Relaxed structures from a DFT study of the etch step (*O)SiF3 + NH3(g) → *OH + SiF3(NH2)(g) (NH3 breaking the last Si-O back bond; once the site has reacted with 2 HF) on α-cristobalite SiO2(101) with 4.9 single silanols per nm²

They can include metastable forms, forms that only their symmetry keeps from distorting, and reference structures, such as a clean host or a free molecule. Many lattices were held, and may come from another functional. Learned potentials proposed many of the starting structures, and made any amorphous part.

A slab (3 F, 20 H, 1 N, 63 O and 32 Si atoms), relaxed in r2SCAN+rVV10 with the first 40 atoms held:
119
Lattice="12.8567 0 0 -2.0524 12.6918 0 0 0 25" pbc="T T F"
H 7.08 2.814 6
H 3.353 5.987 6
H -0.375 9.16 6
H 8.755 12.333 6
H 1.73 0.184 6.474
H 10.859 3.357 6.474
H 7.132 6.53 6.474
H 3.405 9.703 6.474
O 5.86 1.102 7.332
O 2.133 4.275 7.332
O 11.262 7.448 7.332
O 7.535 10.621 7.332
Si 6.589 2.542 7.355
Si 2.862 5.715 7.355
Si -0.866 8.888 7.355
Si 8.264 12.061 7.355
Si 2.254 0.295 7.843
O 9.267 0.518 7.774
Si 11.383 3.467 7.843
O 5.539 3.691 7.774
Si 7.656 6.64 7.843
O 1.812 6.864 7.774
Si 3.929 9.813 7.843
O 10.941 10.037 7.774
O 0 2.816 7.898
O 9.129 5.989 7.898
O 5.402 9.162 7.898
O 1.675 12.335 7.898
Si 5.232 0.017 8.345
O 2.383 1.84 8.29
Si 1.505 3.19 8.345
O 11.512 5.013 8.29
Si 10.634 6.363 8.345
O 7.785 8.186 8.29
Si 6.907 9.536 8.345
O 4.058 11.358 8.29
O 7.806 2.577 8.414
O 4.078 5.75 8.414
O 0.351 8.923 8.414
O 9.481 12.096 8.414
Si 9.104 1.718 8.857
O 10.409 2.671 8.868
Si 5.378 4.893 8.851
O 6.68 5.849 8.865
Si 1.651 8.064 8.855
O 2.953 9.023 8.866
Si 10.778 11.238 8.852
O -0.77 12.187 8.867
O 1.533 3.863 9.808
O 10.656 7.022 9.817
O 6.959 10.152 9.831
O 5.265 0.614 9.853
O 5.183 4.307 10.342
O 8.881 1.145 10.357
O 1.458 7.498 10.356
O 10.56 10.675 10.351
O 0.096 2.184 11.201
Si 0.841 3.62 11.24
O 9.116 5.422 11.208
Si 9.955 6.805 11.25
Si 6.238 9.883 11.245
H 5.387 11.928 11.222
Si 4.525 0.491 11.286
O 5.475 8.46 11.253
O 1.712 11.755 11.371
O 3.443 1.69 11.462
O -0.201 4.816 11.549
O 5.119 11.041 11.498
O 8.965 8.04 11.571
Si 9.405 1.43 11.88
Si 5.654 4.498 11.882
Si 1.903 7.704 11.902
Si 11.026 10.895 11.886
O 10.876 0.795 12.06
O 7.134 3.897 12.106
O -0.371 10.241 12.115
O 9.575 3.017 12.163
O 3.375 7.102 12.165
Si 12.415 1.159 12.347
Si 8.668 4.341 12.341
O 5.748 6.056 12.285
O 1.995 9.27 12.295
O -1.676 12.458 12.261
H 6.482 0.957 12.427
O 1.986 3.68 12.385
O 11.105 6.789 12.39
Si 4.931 7.441 12.402
O 7.361 9.971 12.408
Si 1.164 10.648 12.408
O 5.566 0.634 12.519
Si 3.285 2.76 12.68
Si -0.432 5.911 12.724
Si 8.706 9.127 12.746
O 8.309 0.73 12.831
O 4.598 3.696 12.804
O 0.837 6.913 12.831
O 9.962 10.142 12.848
H 5.108 11.397 13.294
O -0.213 1.872 13.795
O 8.887 5.026 13.803
O 5.161 8.122 13.861
O 1.372 11.32 13.888
H 0.693 1.815 14.137
O 2.914 2.001 14.073
O -0.769 5.155 14.125
O 8.368 8.37 14.148
H -0.438 4.253 14.235
H 9.772 4.927 14.181
H 6.077 8.129 14.176
H 3.448 1.237 14.317
H 8.726 7.483 14.276
N 5.082 11.748 14.262
H 4.105 11.995 14.434
Si 8.21 0.58 14.58
H 1.033 10.821 14.636
F 9.802 0.482 14.712
F 7.465 1.994 14.689
H 5.317 11.003 14.914
F 7.973 0.218 16.164

A slab (3 F, 20 H, 1 N, 63 O and 32 Si atoms), relaxed in r2SCAN+rVV10 with the first 40 atoms held:
119
Lattice="12.8567 0 0 -2.0524 12.6918 0 0 0 25" pbc="T T F"
H 7.08 2.814 6
H 3.353 5.987 6
H -0.375 9.16 6
H 8.755 12.333 6
H 1.73 0.184 6.474
H 10.859 3.357 6.474
H 7.132 6.53 6.474
H 3.405 9.703 6.474
O 5.86 1.102 7.332
O 2.133 4.275 7.332
O 11.262 7.448 7.332
O 7.535 10.621 7.332
Si 6.589 2.542 7.355
Si 2.862 5.715 7.355
Si -0.866 8.888 7.355
Si 8.264 12.061 7.355
Si 2.254 0.295 7.843
O 9.267 0.518 7.774
Si 11.383 3.467 7.843
O 5.539 3.691 7.774
Si 7.656 6.64 7.843
O 1.812 6.864 7.774
Si 3.929 9.813 7.843
O 10.941 10.037 7.774
O 0 2.816 7.898
O 9.129 5.989 7.898
O 5.402 9.162 7.898
O 1.675 12.335 7.898
Si 5.232 0.017 8.345
O 2.383 1.84 8.29
Si 1.505 3.19 8.345
O 11.512 5.013 8.29
Si 10.634 6.363 8.345
O 7.785 8.186 8.29
Si 6.907 9.536 8.345
O 4.058 11.358 8.29
O 7.806 2.577 8.414
O 4.078 5.75 8.414
O 0.351 8.923 8.414
O 9.481 12.096 8.414
Si 9.111 1.722 8.845
Si 5.379 4.893 8.849
Si 10.778 11.237 8.849
O 10.407 2.682 8.864
O 6.68 5.849 8.864
Si 1.651 8.065 8.854
O 2.953 9.022 8.864
O -0.774 12.19 8.866
O 1.505 3.835 9.823
O 10.649 7.027 9.816
O 6.936 10.158 9.83
O 5.251 0.622 9.85
O 8.956 1.133 10.345
O 5.197 4.295 10.336
O 10.546 10.656 10.336
O 1.464 7.492 10.353
O 9.078 5.47 11.222
Si 9.937 6.842 11.246
Si 6.2 9.923 11.248
Si 4.496 0.49 11.278
O 0.002 2.223 11.266
Si 0.812 3.629 11.261
O 5.462 8.485 11.263
O 1.643 11.774 11.328
O 3.437 1.715 11.449
H 5.355 11.968 11.44
O 5.065 11.048 11.508
O -0.196 4.857 11.559
O 8.958 8.086 11.559
Si 9.425 1.462 11.865
Si 5.651 4.506 11.877
Si 1.909 7.725 11.894
Si 11.027 10.891 11.863
O 9.58 3.05 12.094
O 7.129 3.903 12.141
O -0.38 10.226 12.086
O 10.84 0.797 12.249
O 5.75 6.069 12.249
O 3.373 7.111 12.177
O -1.685 12.464 12.194
Si 8.665 4.361 12.334
O 2.006 9.294 12.26
Si 12.415 1.151 12.406
O 1.959 3.659 12.405
O 11.083 6.817 12.391
Si 4.932 7.451 12.402
O 7.347 10.021 12.395
Si 1.151 10.658 12.388
O 5.514 0.587 12.53
H 6.421 0.939 12.488
O 8.207 0.834 12.741
Si 3.282 2.763 12.686
Si -0.439 5.961 12.722
Si 8.686 9.176 12.728
O 4.586 3.718 12.8
O 0.83 6.958 12.832
O 9.95 10.178 12.843
H 8.258 0.26 13.526
H 4.578 11.444 13.59
O 8.918 4.969 13.822
O -0.143 1.775 13.876
O 5.183 8.087 13.875
O 1.346 11.327 13.856
O 2.95 2.007 14.086
H 9.839 4.951 14.126
O -0.8 5.228 14.133
O 8.332 8.432 14.136
H 0.781 1.73 14.169
H 6.103 8.078 14.176
H 3.595 1.373 14.425
H -0.319 4.425 14.363
H 8.818 7.632 14.363
N 5.028 11.536 14.501
H 5.628 10.728 14.634
H 1.403 10.76 14.63
F 5.304 0.592 15.514
Si 4.022 11.935 15.79
F 2.904 10.874 16.158
F 4.884 12.11 17.092

A slab (3 F, 20 H, 1 N, 63 O and 32 Si atoms), relaxed in r2SCAN+rVV10 with the first 40 atoms held:
119
Lattice="12.8567 0 0 -2.0524 12.6918 0 0 0 25" pbc="T T F"
H 7.08 2.814 6
H 3.353 5.987 6
H -0.375 9.16 6
H 8.755 12.333 6
H 1.73 0.184 6.474
H 10.859 3.357 6.474
H 7.132 6.53 6.474
H 3.405 9.703 6.474
O 5.86 1.102 7.332
O 2.133 4.275 7.332
O 11.262 7.448 7.332
O 7.535 10.621 7.332
Si 6.589 2.542 7.355
Si 2.862 5.715 7.355
Si -0.866 8.888 7.355
Si 8.264 12.061 7.355
Si 2.254 0.295 7.843
O 9.267 0.518 7.774
Si 11.383 3.467 7.843
O 5.539 3.691 7.774
Si 7.656 6.64 7.843
O 1.812 6.864 7.774
Si 3.929 9.813 7.843
O 10.941 10.037 7.774
O 0 2.816 7.898
O 9.129 5.989 7.898
O 5.402 9.162 7.898
O 1.675 12.335 7.898
Si 5.232 0.017 8.345
O 2.383 1.84 8.29
Si 1.505 3.19 8.345
O 11.512 5.013 8.29
Si 10.634 6.363 8.345
O 7.785 8.186 8.29
Si 6.907 9.536 8.345
O 4.058 11.358 8.29
O 7.806 2.577 8.414
O 4.078 5.75 8.414
O 0.351 8.923 8.414
O 9.481 12.096 8.414
Si 9.099 1.715 8.848
O 10.408 2.666 8.87
Si 5.379 4.892 8.852
O 6.682 5.846 8.865
Si 1.653 8.066 8.857
O 2.955 9.022 8.864
Si 10.778 11.239 8.853
O -0.772 12.191 8.866
O 5.257 0.637 9.838
O 1.548 3.86 9.812
O 10.656 7.01 9.823
O 6.94 10.168 9.825
O 8.855 1.122 10.338
O 5.198 4.301 10.348
O 1.473 7.508 10.364
O 10.564 10.684 10.354
O 9.145 5.404 11.24
O 5.573 8.388 11.22
Si 6.239 9.865 11.247
Si 4.534 0.457 11.267
O 0.211 2.16 11.259
Si 0.902 3.621 11.264
Si 9.978 6.795 11.268
O 1.739 11.723 11.345
O 3.476 1.671 11.474
O -0.163 4.789 11.584
O 8.993 8.026 11.604
O 5.052 10.91 11.576
H 5.268 11.849 11.655
Si 9.484 1.376 11.809
O 10.946 0.707 11.894
Si 5.695 4.462 11.882
Si 1.949 7.706 11.905
Si 11.074 10.871 11.88
O 9.624 2.958 12.096
O 7.175 3.831 12.089
O 3.426 7.095 12.131
O -0.326 10.21 12.057
Si 12.449 1.111 12.321
Si 8.717 4.278 12.327
O 5.781 6.007 12.317
O 2.038 9.261 12.326
O -1.609 12.431 12.287
O 2.06 3.691 12.398
O 11.142 6.773 12.394
Si 4.986 7.415 12.385
O 7.396 9.987 12.38
Si 1.196 10.631 12.424
O 5.642 0.546 12.467
H 6.269 1.281 12.462
Si 3.33 2.729 12.701
Si -0.388 5.912 12.737
O 4.681 3.611 12.817
O 0.892 6.893 12.829
Si 8.727 9.146 12.751
O 10.004 10.135 12.848
O 8.491 0.619 12.857
O 12.536 1.825 13.787
O 8.923 4.866 13.826
O 5.211 8.119 13.832
H 5.413 10.876 13.899
O 1.373 11.229 13.921
H 4.358 12.124 13.934
O 3.064 1.906 14.083
H 1.195 12.167 14.063
H 9.818 4.801 14.188
O -0.731 5.175 14.151
H 6.122 8.126 14.162
O 8.359 8.422 14.164
H 11.762 1.64 14.348
H -0.301 4.327 14.312
H 2.167 1.968 14.43
H 8.851 7.633 14.412
N 5.178 11.729 14.405
Si 8.71 0.315 14.477
F 9.987 1.383 14.626
F 7.558 11.777 14.973
H 4.9 11.458 15.345
F 7.808 1.139 15.509

A slab (3 F, 20 H, 1 N, 63 O and 32 Si atoms), relaxed in r2SCAN+rVV10 with the first 40 atoms held:
119
Lattice="12.8567 0 0 -2.0524 12.6918 0 0 0 25" pbc="T T F"
H 7.08 2.814 6
H 3.353 5.987 6
H -0.375 9.16 6
H 8.755 12.333 6
H 1.73 0.184 6.474
H 10.859 3.357 6.474
H 7.132 6.53 6.474
H 3.405 9.703 6.474
O 5.86 1.102 7.332
O 2.133 4.275 7.332
O 11.262 7.448 7.332
O 7.535 10.621 7.332
Si 6.589 2.542 7.355
Si 2.862 5.715 7.355
Si -0.866 8.888 7.355
Si 8.264 12.061 7.355
Si 2.254 0.295 7.843
O 9.267 0.518 7.774
Si 11.383 3.467 7.843
O 5.539 3.691 7.774
Si 7.656 6.64 7.843
O 1.812 6.864 7.774
Si 3.929 9.813 7.843
O 10.941 10.037 7.774
O 0 2.816 7.898
O 9.129 5.989 7.898
O 5.402 9.162 7.898
O 1.675 12.335 7.898
Si 5.232 0.017 8.345
O 2.383 1.84 8.29
Si 1.505 3.19 8.345
O 11.512 5.013 8.29
Si 10.634 6.363 8.345
O 7.785 8.186 8.29
Si 6.907 9.536 8.345
O 4.058 11.358 8.29
O 7.806 2.577 8.414
O 4.078 5.75 8.414
O 0.351 8.923 8.414
O 9.481 12.096 8.414
Si 9.098 1.715 8.847
Si 5.38 4.894 8.849
O 10.408 2.665 8.87
O 6.682 5.847 8.865
Si 1.652 8.066 8.86
O 2.955 9.021 8.864
Si 10.778 11.24 8.856
O -0.771 12.19 8.866
O 5.254 0.637 9.838
O 1.561 3.842 9.819
O 10.66 7.008 9.824
O 6.946 10.168 9.824
O 8.838 1.121 10.332
O 5.199 4.302 10.344
O 1.472 7.512 10.368
O 10.556 10.701 10.362
O 9.163 5.381 11.23
O 5.567 8.387 11.207
Si 6.243 9.86 11.243
Si 4.548 0.43 11.271
O 0.225 2.132 11.263
Si 0.92 3.59 11.272
Si 9.989 6.775 11.27
O 1.76 11.693 11.337
O 3.479 1.63 11.508
O -0.149 4.758 11.581
O 8.995 7.997 11.614
O 5.056 10.905 11.573
H 5.273 11.842 11.663
Si 9.475 1.358 11.801
O 10.935 0.688 11.865
Si 5.703 4.472 11.873
Si 1.943 7.695 11.913
Si 11.061 10.875 11.893
O -0.333 10.219 12.049
O 9.617 2.938 12.105
O 7.177 3.834 12.084
O 3.427 7.093 12.132
Si 12.425 1.111 12.332
Si 8.722 4.266 12.323
O 5.793 6.016 12.309
O -1.638 12.426 12.34
H 6.314 1.236 12.436
O 2.076 3.66 12.411
O 11.155 6.743 12.394
Si 4.986 7.418 12.377
O 2.02 9.245 12.355
O 7.397 9.967 12.38
Si 1.189 10.624 12.427
O 5.667 0.52 12.457
Si 3.357 2.712 12.707
Si -0.379 5.874 12.739
O 8.48 0.596 12.845
O 4.68 3.637 12.81
O 0.896 6.864 12.833
Si 8.726 9.122 12.753
O 10.002 10.111 12.851
O 12.424 1.878 13.768
O 8.927 4.864 13.82
O 5.216 8.124 13.824
H 5.414 10.846 13.887
O 1.358 11.243 13.916
H 4.337 12.076 13.916
O 3.153 1.835 14.064
O -0.707 5.113 14.143
H 6.13 8.132 14.147
H 1.115 12.168 14.053
H -0.394 4.2 14.21
H 9.82 4.796 14.184
O 8.351 8.402 14.167
H 11.649 1.67 14.319
H 8.823 7.595 14.4
N 5.162 11.695 14.391
Si 8.663 0.312 14.473
F 9.911 1.406 14.646
H 2.941 2.284 14.886
F 7.527 11.798 14.998
H 4.885 11.419 15.33
F 7.714 1.133 15.468

A slab (3 F, 20 H, 1 N, 63 O and 32 Si atoms), relaxed in r2SCAN+rVV10 with the first 40 atoms held:
119
Lattice="12.8567 0 0 -2.0524 12.6918 0 0 0 25" pbc="T T F"
H 7.08 2.814 6
H 3.353 5.987 6
H -0.375 9.16 6
H 8.755 12.333 6
H 1.73 0.184 6.474
H 10.859 3.357 6.474
H 7.132 6.53 6.474
H 3.405 9.703 6.474
O 5.86 1.102 7.332
O 2.133 4.275 7.332
O 11.262 7.448 7.332
O 7.535 10.621 7.332
Si 6.589 2.542 7.355
Si 2.862 5.715 7.355
Si -0.866 8.888 7.355
Si 8.264 12.061 7.355
Si 2.254 0.295 7.843
O 9.267 0.518 7.774
Si 11.383 3.467 7.843
O 5.539 3.691 7.774
Si 7.656 6.64 7.843
O 1.812 6.864 7.774
Si 3.929 9.813 7.843
O 10.941 10.037 7.774
O 0 2.816 7.898
O 9.129 5.989 7.898
O 5.402 9.162 7.898
O 1.675 12.335 7.898
Si 5.232 0.017 8.345
O 2.383 1.84 8.29
Si 1.505 3.19 8.345
O 11.512 5.013 8.29
Si 10.634 6.363 8.345
O 7.785 8.186 8.29
Si 6.907 9.536 8.345
O 4.058 11.358 8.29
O 7.806 2.577 8.414
O 4.078 5.75 8.414
O 0.351 8.923 8.414
O 9.481 12.096 8.414
Si 9.098 1.715 8.848
Si 5.38 4.893 8.85
O 10.408 2.665 8.87
O 6.682 5.848 8.864
Si 1.652 8.066 8.856
O 2.954 9.022 8.865
Si 10.777 11.239 8.853
O -0.77 12.188 8.867
O 5.246 0.634 9.84
O 1.562 3.847 9.817
O 10.665 7.009 9.824
O 6.946 10.17 9.824
O 8.839 1.121 10.333
O 5.204 4.304 10.344
O 1.47 7.507 10.363
O 10.555 10.686 10.354
O 9.177 5.368 11.221
O 5.571 8.389 11.206
Si 6.248 9.861 11.245
Si 4.556 0.444 11.283
O 0.25 2.125 11.261
Si 0.94 3.587 11.279
Si 9.998 6.764 11.268
O 1.789 11.692 11.367
O 3.481 1.63 11.528
O -0.138 4.749 11.595
O 8.999 7.982 11.617
O 5.065 10.907 11.584
H 5.28 11.845 11.679
O 10.951 0.686 11.841
Si 9.488 1.351 11.799
Si 5.708 4.47 11.875
Si 1.95 7.679 11.904
Si 11.058 10.864 11.882
O -0.335 10.197 12.043
O 9.624 2.929 12.115
O 7.186 3.832 12.079
O 3.435 7.086 12.119
Si 12.44 1.104 12.322
Si 8.73 4.259 12.32
O 5.806 6.017 12.306
O -1.629 12.412 12.321
O 2.097 3.669 12.408
O 11.163 6.736 12.393
Si 4.994 7.413 12.372
O 2.022 9.233 12.351
O 7.407 9.959 12.379
Si 1.185 10.609 12.401
O 5.689 0.529 12.458
H 6.262 1.306 12.489
Si 3.365 2.713 12.744
Si -0.371 5.868 12.745
O 8.511 0.578 12.85
O 4.695 3.635 12.811
O 0.904 6.862 12.833
Si 8.731 9.108 12.755
O 10.009 10.098 12.85
O 12.448 1.847 13.763
O 8.939 4.873 13.811
O 5.207 8.123 13.82
H 5.42 10.846 13.891
O 1.311 11.341 13.861
H 4.36 12.093 13.924
H 3.09 1.017 14.176
O 3.17 1.977 14.166
H 9.826 4.778 14.186
O -0.708 5.139 14.161
H 6.116 8.125 14.156
O 8.365 8.387 14.17
H 11.675 1.649 14.319
H -0.289 4.282 14.315
H 8.791 7.546 14.366
N 5.178 11.697 14.397
Si 8.693 0.303 14.476
F 9.945 1.389 14.65
H 0.994 10.855 14.626
F 7.543 11.78 15.006
H 4.906 11.428 15.339
F 7.748 1.127 15.47

A slab (3 F, 20 H, 1 N, 63 O and 32 Si atoms), relaxed in r2SCAN+rVV10 with the first 40 atoms held:
119
Lattice="12.8567 0 0 -2.0524 12.6918 0 0 0 25" pbc="T T F"
H 7.08 2.814 6
H 3.353 5.987 6
H -0.375 9.16 6
H 8.755 12.333 6
H 1.73 0.184 6.474
H 10.859 3.357 6.474
H 7.132 6.53 6.474
H 3.405 9.703 6.474
O 5.86 1.102 7.332
O 2.133 4.275 7.332
O 11.262 7.448 7.332
O 7.535 10.621 7.332
Si 6.589 2.542 7.355
Si 2.862 5.715 7.355
Si -0.866 8.888 7.355
Si 8.264 12.061 7.355
Si 2.254 0.295 7.843
O 9.267 0.518 7.774
Si 11.383 3.467 7.843
O 5.539 3.691 7.774
Si 7.656 6.64 7.843
O 1.812 6.864 7.774
Si 3.929 9.813 7.843
O 10.941 10.037 7.774
O 0 2.816 7.898
O 9.129 5.989 7.898
O 5.402 9.162 7.898
O 1.675 12.335 7.898
Si 5.232 0.017 8.345
O 2.383 1.84 8.29
Si 1.505 3.19 8.345
O 11.512 5.013 8.29
Si 10.634 6.363 8.345
O 7.785 8.186 8.29
Si 6.907 9.536 8.345
O 4.058 11.358 8.29
O 7.806 2.577 8.414
O 4.078 5.75 8.414
O 0.351 8.923 8.414
O 9.481 12.096 8.414
Si 9.106 1.719 8.848
O 10.408 2.672 8.869
Si 5.377 4.892 8.855
O 6.679 5.849 8.862
Si 1.65 8.066 8.855
O 2.956 9.018 8.864
Si 10.777 11.237 8.852
O -0.776 12.191 8.863
O 5.271 0.606 9.848
O 1.543 3.871 9.806
O 10.666 7.048 9.805
O 6.943 10.151 9.833
O 5.198 4.307 10.349
O 10.531 10.681 10.346
O 8.921 1.126 10.358
O 1.451 7.498 10.354
H 5.441 12.012 10.933
O 0.104 2.228 11.217
O 9.046 5.555 11.202
Si 9.951 6.895 11.235
O 1.6 11.726 11.212
Si 4.507 0.412 11.268
Si 0.878 3.65 11.253
O 5.412 8.584 11.342
Si 6.22 9.981 11.267
O 5.186 11.229 11.442
O 3.546 1.695 11.501
O -0.153 4.854 11.569
O 9.005 8.16 11.55
Si 9.477 1.542 11.83
Si 5.661 4.536 11.887
Si 1.894 7.746 11.896
Si 11.032 10.913 11.871
O 9.624 3.137 11.985
O 10.901 0.869 12.139
O 7.15 3.956 12.139
O -0.393 10.216 12.072
O 5.743 6.113 12.23
O 3.354 7.114 12.17
O -1.646 12.485 12.202
Si 8.684 4.421 12.298
O 2.007 9.312 12.257
Si 12.469 1.186 12.36
O 2.032 3.673 12.387
O 11.094 6.814 12.378
Si 4.901 7.478 12.42
O 7.356 10.048 12.414
Si 1.133 10.678 12.375
O 5.566 0.415 12.497
H 4.099 12.33 12.486
Si 3.337 2.759 12.707
Si -0.429 5.961 12.721
Si 8.702 9.215 12.745
O 4.618 3.742 12.835
O 0.824 6.973 12.841
O 8.403 0.965 12.896
O 9.947 10.238 12.869
O -0.13 1.852 13.823
O 8.972 4.97 13.801
O 1.305 11.365 13.817
O 5.086 8.068 13.926
H 0.788 1.808 14.139
O 2.97 1.966 14.083
H 9.901 4.972 14.082
O -0.801 5.213 14.123
O 8.356 8.435 14.132
H 3.337 1.076 14.187
H 5.997 8.2 14.224
H -0.394 4.354 14.293
H 8.82 7.614 14.327
Si 7.883 1 14.399
H 1.976 10.914 14.449
F 6.836 2.13 14.665
F 5.181 12.303 14.76
H 3.635 9.478 14.872
F 9.077 1.224 15.394
N 3.078 10.16 15.386
H 3.73 10.835 15.771
H 2.651 9.669 16.165

A slab (18 H, 63 O and 31 Si atoms), relaxed in r2SCAN+rVV10 with the first 40 atoms held:
112
Lattice="12.8567 0 0 -2.0524 12.6918 0 0 0 25" pbc="T T F"
H 7.08 2.814 6
H 3.353 5.987 6
H -0.375 9.16 6
H 8.755 12.333 6
H 1.73 0.184 6.474
H 10.859 3.357 6.474
H 7.132 6.53 6.474
H 3.405 9.703 6.474
O 5.86 1.102 7.332
O 2.133 4.275 7.332
O 11.262 7.448 7.332
O 7.535 10.621 7.332
Si 6.589 2.542 7.355
Si 2.862 5.715 7.355
Si -0.866 8.888 7.355
Si 8.264 12.061 7.355
Si 2.254 0.295 7.843
O 9.267 0.518 7.774
Si 11.383 3.467 7.843
O 5.539 3.691 7.774
Si 7.656 6.64 7.843
O 1.812 6.864 7.774
Si 3.929 9.813 7.843
O 10.941 10.037 7.774
O 0 2.816 7.898
O 9.129 5.989 7.898
O 5.402 9.162 7.898
O 1.675 12.335 7.898
Si 5.232 0.017 8.345
O 2.383 1.84 8.29
Si 1.505 3.19 8.345
O 11.512 5.013 8.29
Si 10.634 6.363 8.345
O 7.785 8.186 8.29
Si 6.907 9.536 8.345
O 4.058 11.358 8.29
O 7.806 2.577 8.414
O 4.078 5.75 8.414
O 0.351 8.923 8.414
O 9.481 12.096 8.414
Si 9.109 1.723 8.841
Si 10.777 11.237 8.847
O 10.409 2.679 8.866
Si 5.379 4.892 8.851
O 6.682 5.846 8.864
Si 1.651 8.067 8.854
O 2.954 9.02 8.866
O -0.774 12.19 8.866
O 5.266 0.629 9.845
O 1.519 3.847 9.817
O 10.659 7.016 9.819
O 6.918 10.153 9.832
O 8.948 1.146 10.347
O 5.197 4.291 10.339
O 10.54 10.656 10.333
O 1.45 7.505 10.356
O 0.058 2.201 11.244
O 9.103 5.44 11.223
Si 9.954 6.82 11.25
Si 4.528 0.483 11.274
Si 0.838 3.623 11.256
O 5.519 8.455 11.279
Si 6.219 9.918 11.275
O 1.702 11.752 11.331
O 3.429 1.68 11.433
O -0.191 4.829 11.566
O 8.974 8.058 11.568
O 5.089 11.021 11.593
Si 9.463 1.453 11.841
Si 5.65 4.489 11.882
Si 1.92 7.711 11.894
Si 11.051 10.871 11.852
O -0.348 10.21 12.034
H 5.411 11.855 11.962
O 9.583 3.029 12.146
O 7.134 3.886 12.14
O 3.385 7.087 12.13
O 10.885 0.799 12.209
O -1.651 12.442 12.2
Si 8.666 4.351 12.342
O 5.75 6.044 12.274
O 2.017 9.272 12.303
Si 12.46 1.137 12.385
O 1.984 3.659 12.399
O 11.1 6.793 12.394
Si 4.937 7.437 12.405
O 7.404 10.024 12.385
Si 1.174 10.645 12.379
O 5.512 0.662 12.544
H 6.449 0.896 12.491
Si 3.289 2.73 12.666
Si -0.423 5.938 12.726
Si 8.718 9.156 12.734
O 8.302 0.726 12.757
O 4.592 3.681 12.801
O 0.85 6.928 12.832
O 9.997 10.147 12.846
H 8.522 0.528 13.673
O 8.909 4.973 13.828
O -0.116 1.771 13.856
O 5.105 8.056 13.891
O 1.292 11.341 13.851
O 2.929 1.94 14.05
H 0.816 1.757 14.133
H 9.832 4.976 14.125
O -0.783 5.204 14.139
O 8.378 8.415 14.144
H 3.404 1.113 14.212
H 6.005 8.233 14.192
H -0.322 4.383 14.346
H 8.743 7.536 14.293
H 1.316 10.757 14.613
